Relaxed structures: Mo(110) on SiO2(100) (rutile structure)

The metal film is strained to fit the substrate, and the learned potential PET-MAD placed it. DFT then relaxed the substrate's upper half and the film's two nearest planes, with the rest of the film rigid.

The substrate's slab alone (48 O and 24 Si atoms), relaxed in r2SCAN+rVV10:
72
Lattice="0 -8.0037 0 8.3508 -2.6679 0 0 0 27.8009" pbc="T T F"
O 4.752 -9.339 5.5
O 0.577 -6.671 5.5
O 4.752 -6.671 5.5
O 0.577 -4.003 5.5
O 4.752 -4.003 5.5
O 0.577 -1.335 5.5
Si 0.1 -8.005 6.406
Si 4.276 -8.005 6.406
Si 0.1 -5.337 6.406
Si 4.276 -5.337 6.406
Si 0.1 -2.669 6.406
Si 4.276 -2.669 6.406
O 7.427 -9.338 7.15
O 3.252 -6.67 7.15
O 7.427 -6.67 7.15
O 3.252 -4.002 7.15
O 7.427 -4.002 7.15
O 3.252 -1.335 7.15
O 1.236 -8.004 7.694
O 5.412 -8.004 7.694
O 1.236 -5.336 7.694
O 5.412 -5.336 7.694
O 1.236 -2.669 7.694
O 5.412 -2.668 7.694
Si 6.271 -9.338 8.477
Si 2.095 -6.67 8.477
Si 6.271 -6.67 8.477
Si 2.095 -4.002 8.477
Si 6.271 -4.002 8.477
Si 2.095 -1.334 8.477
O 2.899 -8.004 9.29
O 7.074 -8.004 9.29
O 2.899 -5.336 9.29
O 7.074 -5.336 9.29
O 2.899 -2.668 9.29
O 7.074 -2.668 9.29
O 4.99 -9.338 9.772
O 0.814 -6.67 9.772
O 4.99 -6.67 9.772
O 0.814 -4.002 9.772
O 4.99 -4.002 9.772
O 0.814 -1.334 9.772
Si 0.005 -8.004 10.579
Si 4.181 -8.004 10.579
Si 0.005 -5.336 10.579
Si 4.181 -5.336 10.579
Si 0.005 -2.668 10.579
Si 4.181 -2.668 10.579
O 7.493 -9.338 11.358
O 3.317 -6.67 11.358
O 7.493 -6.67 11.358
O 3.317 -4.002 11.358
O 7.493 -4.002 11.358
O 3.317 -1.334 11.358
O 1.158 -8.004 11.91
O 5.333 -8.004 11.91
O 1.158 -5.336 11.91
O 5.333 -5.336 11.91
O 1.158 -2.668 11.91
O 5.333 -2.668 11.91
Si 6.36 -9.338 12.65
Si 2.184 -6.67 12.65
Si 6.36 -6.67 12.65
Si 2.184 -4.002 12.65
Si 6.36 -4.002 12.65
Si 2.184 -1.334 12.65
O 2.665 -8.004 13.554
O 6.84 -8.004 13.554
O 2.665 -5.336 13.554
O 6.84 -5.336 13.554
O 2.665 -2.668 13.554
O 6.84 -2.668 13.554

The strained film alone (40 Mo atoms), relaxed in r2SCAN+rVV10:
40
Lattice="0 -8.0037 0 8.3508 -2.6679 0 0 0 27.8009" pbc="T T F"
Mo 6.545 -8.946 15.801
Mo 2.37 -7.612 15.801
Mo 4.875 -6.812 15.801
Mo 7.38 -6.011 15.801
Mo 0.7 -5.478 15.801
Mo 3.205 -4.677 15.801
Mo 5.71 -3.877 15.801
Mo 8.215 -3.077 15.801
Mo 1.535 -2.543 15.801
Mo 4.04 -1.743 15.801
Mo 4.455 -8.287 17.98
Mo 6.961 -7.487 17.98
Mo 0.28 -6.953 17.98
Mo 2.785 -6.153 17.98
Mo 5.29 -5.353 17.98
Mo 7.796 -4.552 17.98
Mo 1.115 -4.019 17.98
Mo 3.62 -3.218 17.98
Mo 6.125 -2.418 17.98
Mo 1.95 -1.084 17.98
Mo 6.544 -8.953 20.239
Mo 2.368 -7.619 20.239
Mo 4.873 -6.819 20.239
Mo 7.379 -6.018 20.239
Mo 0.698 -5.485 20.239
Mo 3.203 -4.684 20.239
Mo 5.709 -3.884 20.239
Mo 8.214 -3.084 20.239
Mo 1.533 -2.55 20.239
Mo 4.038 -1.75 20.239
Mo 4.456 -8.286 22.462
Mo 6.961 -7.486 22.462
Mo 0.281 -6.952 22.462
Mo 2.786 -6.152 22.462
Mo 5.291 -5.351 22.462
Mo 7.796 -4.551 22.462
Mo 1.115 -4.017 22.462
Mo 3.621 -3.217 22.462
Mo 6.126 -2.417 22.462
Mo 1.951 -1.083 22.462
